Relaxed structures from a DFT study of the Σ3 (11-1)/(-1-15)[1-10] asymmetric tilt grain boundary in rock-salt TiN

They can include metastable forms and reference structures, such as a clean host or a free molecule. Learned potentials proposed many of the starting structures, and made any amorphous part.

One form of the boundary (32 N and 32 Ti atoms), relaxed in r2SCAN:
64
Lattice="2.9926 0 0 1.4963 7.775 -0.0003 -1.4963 1.4616 27.4692" pbc="T T T"
N 1.496 0 0
N 1.496 5.182 0.014
Ti 1.496 1.739 1.18
Ti 2.993 4.321 1.206
Ti 1.496 6.9 1.242
N 2.993 0.867 2.408
N 1.496 3.459 2.445
N 2.993 6.045 2.461
Ti 2.993 2.548 3.678
Ti 1.496 5.264 3.749
Ti 2.993 7.776 3.678
N 1.496 6.987 4.803
N 1.496 1.712 4.873
N 2.993 4.269 4.854
Ti 0 0.807 5.99
Ti 1.496 3.589 6.019
N 1.496 5.019 7.341
Ti 2.993 6.294 7.692
N 1.496 7.833 7.942
Ti 1.496 1.49 8.525
N 0 2.882 8.897
Ti 1.496 4.247 9.232
N 2.993 5.781 9.628
Ti 1.496 7.238 10.015
N 1.496 0.878 10.473
Ti 0 2.313 10.934
N 1.496 3.76 11.297
Ti 2.993 5.201 11.681
N 1.496 6.634 12.087
Ti 2.993 8.06 12.507
N 0 1.732 12.949
Ti 1.496 3.189 13.325
N 0 4.618 13.735
Ti 1.496 6.046 14.144
N 2.993 7.504 14.52
Ti 0 1.176 14.962
N 1.496 2.601 15.383
Ti 0 4.035 15.788
N 1.496 5.475 16.172
Ti 2.993 6.923 16.535
N 1.496 8.357 16.996
Ti 1.496 1.998 17.455
N 0 3.454 17.842
Ti 1.496 4.989 18.237
N 2.993 6.354 18.572
Ti 1.496 7.746 18.944
N 1.496 1.403 19.527
Ti 0 2.941 19.777
N 1.496 4.216 20.129
Ti 1.496 5.647 21.45
Ti 2.993 8.428 21.479
N 0 4.967 22.615
N 1.496 7.523 22.596
N 1.496 2.249 22.666
Ti 1.496 3.972 23.72
Ti 0 1.46 23.791
Ti 0 6.687 23.792
N 0 3.19 25.008
N 1.496 5.777 25.024
N 0 8.368 25.062
Ti 1.496 2.335 26.227
Ti 0 4.914 26.263
Ti 1.496 7.496 26.289
N 1.496 4.054 27.455

One form of the boundary (66 N and 66 Ti atoms), relaxed in r2SCAN:
132
Lattice="5.9852 0 0.0002 -1.4963 7.775 0.0008 0.004 1.974 28.1676" pbc="T T T"
N 0.752 1.305 -0.002
N 3.739 1.308 -0.001
N -0.748 3.888 0
N 2.244 3.888 0
N 0.751 6.47 0.001
N 3.738 6.473 0.002
Ti 2.245 0.418 1.208
Ti 5.236 0.441 1.192
Ti 0.75 3.029 1.214
Ti 3.741 3.032 1.199
Ti -0.754 5.626 1.214
Ti 2.247 5.604 1.197
N 2.248 2.166 2.443
N 5.235 2.164 2.444
N 0.748 4.756 2.446
N -0.74 7.33 2.428
N 2.236 7.349 2.442
N 3.74 4.753 2.452
Ti 3.737 6.515 3.643
Ti 0.755 1.247 3.667
Ti 3.737 1.306 3.701
Ti 2.227 3.934 3.728
Ti 5.255 3.93 3.725
Ti 0.75 6.429 3.723
N 5.239 0.428 4.85
N 0.749 2.958 4.819
N 2.244 0.417 4.853
N 3.742 3.045 4.925
N -0.784 5.658 4.88
N 2.281 5.662 4.884
Ti 2.201 2.266 6.036
Ti 5.281 2.259 6.035
Ti -0.747 7.344 6.01
Ti 2.245 7.343 6.008
Ti 3.746 4.674 6.169
N 2.236 3.831 7.22
N 5.248 3.826 7.22
Ti 0.746 5.144 7.588
N -0.718 6.713 7.948
N 2.216 6.716 7.946
Ti 3.745 8.071 8.458
Ti 0.747 8.158 8.472
N 3.746 1.749 8.826
N 0.749 1.751 8.862
Ti 2.283 3.178 9.115
Ti 5.207 3.157 9.115
N 0.751 4.625 9.541
N 3.744 4.586 9.679
Ti -0.778 6.039 9.894
Ti 2.278 6.042 9.89
N 0.75 7.48 10.404
N 3.743 7.481 10.408
Ti 0.748 1.158 10.856
Ti 3.746 1.162 10.853
N 2.248 2.597 11.236
N 5.24 2.599 11.234
Ti 0.75 4.032 11.604
Ti 3.745 4.018 11.671
N -0.743 5.46 12.024
N 2.245 5.46 12.024
Ti 3.743 6.88 12.427
Ti 0.751 6.884 12.453
N -0.745 8.334 12.867
N 2.247 8.333 12.872
Ti 2.246 2.007 13.277
Ti 5.24 1.995 13.279
N 0.75 3.443 13.674
N 3.744 3.435 13.695
Ti -0.746 4.876 14.084
Ti 2.247 4.876 14.084
N 0.75 6.317 14.473
N 3.744 6.309 14.493
Ti 2.248 7.745 14.89
Ti -0.746 7.758 14.888
N 2.247 1.419 15.296
N 5.239 1.418 15.3
Ti 0.751 2.873 15.74
Ti 3.743 2.869 15.714
N 2.249 4.292 16.144
N 5.237 4.292 16.143
Ti 0.749 5.735 16.496
Ti 3.744 5.721 16.563
N -0.746 7.153 16.934
N 2.246 7.155 16.931
Ti 0.748 8.591 17.314
Ti 3.745 8.594 17.311
N 0.751 2.272 17.759
N 3.744 2.272 17.763
Ti 2.216 3.71 18.277
Ti 5.271 3.713 18.274
N 0.75 5.166 18.488
N 3.743 5.127 18.626
Ti -0.713 6.595 19.052
Ti 2.211 6.574 19.053
N 0.748 8.003 19.341
N 3.745 8.002 19.305
Ti 3.747 1.594 19.695
Ti 0.749 1.681 19.709
N 2.278 3.036 20.222
N 5.211 3.039 20.22
Ti 3.748 4.608 20.579
N -0.755 5.927 20.948
N 2.258 5.922 20.947
Ti 0.748 5.078 21.998
Ti -0.787 7.493 22.133
Ti 2.293 7.486 22.132
Ti 2.249 2.409 22.159
Ti 5.241 2.409 22.158
N 0.752 6.707 23.242
N 2.213 4.09 23.283
N 5.278 4.095 23.288
N 3.745 6.795 23.348
N -0.745 9.324 23.317
N 2.25 9.336 23.314
Ti 3.744 3.324 24.444
Ti -0.761 5.822 24.442
Ti 2.267 5.818 24.439
Ti 0.756 3.237 24.524
Ti 0.757 8.446 24.467
Ti 3.739 8.505 24.5
N 2.257 2.404 25.725
N 5.234 2.422 25.739
N 0.754 5 25.715
N 3.746 4.997 25.721
N -0.741 7.589 25.723
N 2.246 7.586 25.724
Ti 2.247 4.149 26.971
Ti 5.247 4.126 26.954
Ti 0.753 6.721 26.969
Ti 3.744 6.723 26.954
Ti -0.742 9.311 26.975
Ti 2.249 9.334 26.959

One form of the boundary (31 N and 31 Ti atoms), relaxed in r2SCAN:
62
Lattice="2.9926 0 0 1.4963 7.775 0.0003 -1.4963 -0.9033 26.0169" pbc="T T T"
Ti 0.748 3.888 0
Ti 2.244 6.467 0.005
N 0.748 0.445 1.206
N 2.244 3.025 1.234
N 3.741 5.603 1.215
Ti 2.244 4.768 2.444
Ti 3.741 7.349 2.402
Ti 0.748 2.169 2.484
N 2.244 6.467 3.645
N 2.244 1.309 3.667
N 0.748 3.876 3.703
Ti 0.748 0.368 4.748
Ti 3.741 5.594 4.896
Ti 2.244 3.038 5.012
N 2.244 4.857 5.958
N 2.244 -0.024 6.267
Ti 0.748 1.36 7.067
N 2.244 2.714 7.294
Ti 0.748 4.282 7.401
N 2.244 5.629 8.254
Ti 3.741 7.015 8.415
N 0.748 0.692 8.94
Ti 2.244 2.176 9.379
N 0.748 3.604 9.717
Ti 2.244 5.018 10.153
N 0.748 6.465 10.556
Ti 0.748 0.126 10.912
N 2.244 1.572 11.378
Ti 0.748 3.006 11.82
N 2.244 4.449 12.189
Ti 0.748 5.885 12.632
N 0.748 -0.451 13.008
Ti 2.244 0.988 13.385
N 0.748 2.424 13.828
Ti 2.244 3.867 14.197
N 0.748 5.301 14.639
Ti 2.244 6.747 15.104
N 2.244 0.408 15.461
Ti 0.748 1.855 15.864
N 2.244 3.269 16.3
Ti 0.748 4.697 16.638
N 2.244 6.181 17.077
Ti -0.748 -0.142 17.602
N 0.748 1.243 17.763
Ti 2.244 2.591 18.616
N 0.748 4.159 18.723
Ti 2.244 5.513 18.95
N 0.748 6.897 19.75
N 0.748 2.016 20.058
Ti 0.748 3.835 21.005
Ti -0.748 1.279 21.121
Ti 2.244 6.505 21.269
N 2.244 2.997 22.314
N 0.748 0.406 22.372
N 0.748 5.564 22.35
Ti 2.244 4.704 23.533
Ti -0.748 -0.476 23.614
Ti 0.748 2.105 23.573
N -0.748 1.27 24.801
N 0.748 3.848 24.783
N 2.244 6.428 24.811
Ti 0.748 0.406 26.012

One form of the boundary (33 N and 33 Ti atoms), relaxed in r2SCAN:
66
Lattice="2.9926 0 0 1.4963 7.775 0.001 1.4963 -0.2949 28.1285" pbc="T T T"
Ti 1.496 0 0
Ti 1.496 5.174 0.017
N 1.496 1.719 1.209
N 2.993 4.331 1.23
N 1.496 6.911 1.231
Ti 1.496 3.448 2.407
Ti 2.993 0.866 2.455
Ti 2.993 6.064 2.471
N 2.993 2.607 3.624
N 1.496 -0.028 3.679
N 1.496 5.19 3.658
Ti 1.496 1.703 4.828
Ti 2.993 4.314 4.904
Ti 4.489 6.982 5.04
N 2.993 0.954 6.036
N 1.496 3.426 6.039
N 2.993 6.027 5.987
Ti 2.993 2.586 7.115
Ti 2.993 5.681 7.904
N 4.489 6.911 8.446
Ti 1.496 0.517 8.867
N 2.993 2.011 9.123
Ti 1.496 3.443 9.626
N 2.993 4.881 9.963
Ti 4.489 6.257 10.434
N 1.496 -0.003 10.795
Ti 2.993 1.459 11.191
N 1.496 2.876 11.613
Ti 2.993 4.314 12.005
N 4.489 5.751 12.462
Ti 2.993 7.212 12.848
N 2.993 0.864 13.245
Ti 1.496 2.288 13.662
N 2.993 3.742 14.064
Ti 4.489 5.196 14.466
N 2.993 6.62 14.884
Ti 2.993 0.272 15.28
N 1.496 1.733 15.667
Ti 2.993 3.17 16.123
N 4.489 4.608 16.516
Ti 2.993 6.024 16.938
N 4.489 7.487 17.333
Ti 1.496 1.227 17.694
N 2.993 2.602 18.166
Ti 4.489 4.041 18.503
N 2.993 5.473 19.006
Ti 4.489 6.966 19.262
N 1.496 0.572 19.682
Ti 2.993 1.803 20.225
Ti 2.993 4.897 21.013
N 2.993 1.457 22.141
N 4.489 4.058 22.09
N 2.993 6.53 22.093
Ti 1.496 0.502 23.089
Ti 2.993 3.169 23.225
Ti 4.489 5.78 23.301
N 4.489 7.512 24.449
N 4.489 2.293 24.47
N 2.993 4.877 24.505
Ti 2.993 1.419 25.658
Ti 4.489 4.036 25.721
Ti 2.993 6.618 25.674
N 4.489 0.572 26.897
N 2.993 3.152 26.898
N 4.489 5.764 26.919
Ti 4.489 2.309 28.112

One form of the boundary (32 N and 32 Ti atoms), relaxed in r2SCAN:
64
Lattice="2.9926 0 0 1.4963 7.775 0.0006 -1.4963 1.6313 27.4144" pbc="T T T"
Ti 2.244 3.888 0
Ti 3.741 6.46 0.003
N 2.244 0.427 1.206
N 0.748 3.034 1.222
N 2.244 5.63 1.235
Ti 2.244 2.14 2.427
Ti 3.741 4.756 2.445
Ti 2.244 7.365 2.462
N 0.748 1.319 3.63
N 2.244 3.889 3.664
N 3.741 6.474 3.713
Ti 2.244 0.436 4.826
Ti 0.748 3.139 4.791
Ti 2.244 5.738 5.098
N 0.748 4.689 5.991
N 2.244 7.463 6.038
Ti 0.748 1.282 7.234
N 2.244 2.612 7.638
Ti 0.748 4.06 7.903
N 2.244 5.437 8.48
Ti 0.748 6.773 8.891
N 2.244 8.302 9.134
Ti 2.244 1.974 9.66
N 0.748 3.412 10.038
Ti 2.244 4.808 10.484
N 0.748 6.291 10.835
Ti 2.244 7.748 11.225
N 2.244 1.393 11.689
Ti 0.748 2.83 12.072
N 2.244 4.26 12.508
Ti 0.748 5.719 12.883
N 2.244 7.158 13.289
Ti -0.748 0.817 13.707
N 0.748 2.251 14.126
Ti 2.244 3.689 14.531
N 0.748 5.149 14.906
Ti 2.244 6.579 15.342
N 0.748 8.015 15.725
Ti 0.748 1.66 16.189
N 2.244 3.118 16.58
Ti 0.748 4.601 16.93
N 2.244 5.996 17.377
Ti 0.748 7.435 17.754
N 0.748 1.107 18.28
Ti 2.244 2.635 18.523
N 0.748 3.972 18.934
Ti 2.244 5.349 19.512
N 0.748 6.796 19.776
Ti 2.244 8.127 20.18
N 0.748 1.946 21.377
N 2.244 4.72 21.423
Ti 0.748 3.671 22.316
Ti 2.244 6.269 22.623
Ti 0.748 8.972 22.588
N -0.748 2.934 23.701
N 0.748 5.52 23.751
N 2.244 8.09 23.784
Ti 0.748 2.043 24.952
Ti -0.748 4.652 24.969
Ti 0.748 7.269 24.987
N 0.748 3.778 26.179
N 2.244 6.375 26.192
N 0.748 8.981 26.208
Ti -0.748 2.948 27.411

The cleaved cell (6 N and 6 Ti atoms, net moment 0.6 μB), relaxed in r2SCAN with forces of up to 0.11 eV/Å left:
12
Lattice="1.4963 2.5917 0 -1.4963 2.5917 0 0 0 27.6607" pbc="T T F"
Ti 0.001 3.455 7.271
N -1.496 2.591 8.388
Ti 0.001 1.727 9.608
N 0.001 3.455 10.851
Ti -1.496 2.591 12.101
N 0.001 1.727 13.282
Ti 0.001 3.455 14.501
N -1.496 2.591 15.743
Ti 0.001 1.727 16.971
N 0.001 3.455 18.092
Ti -1.496 2.591 19.634
N 0.001 1.727 20.39
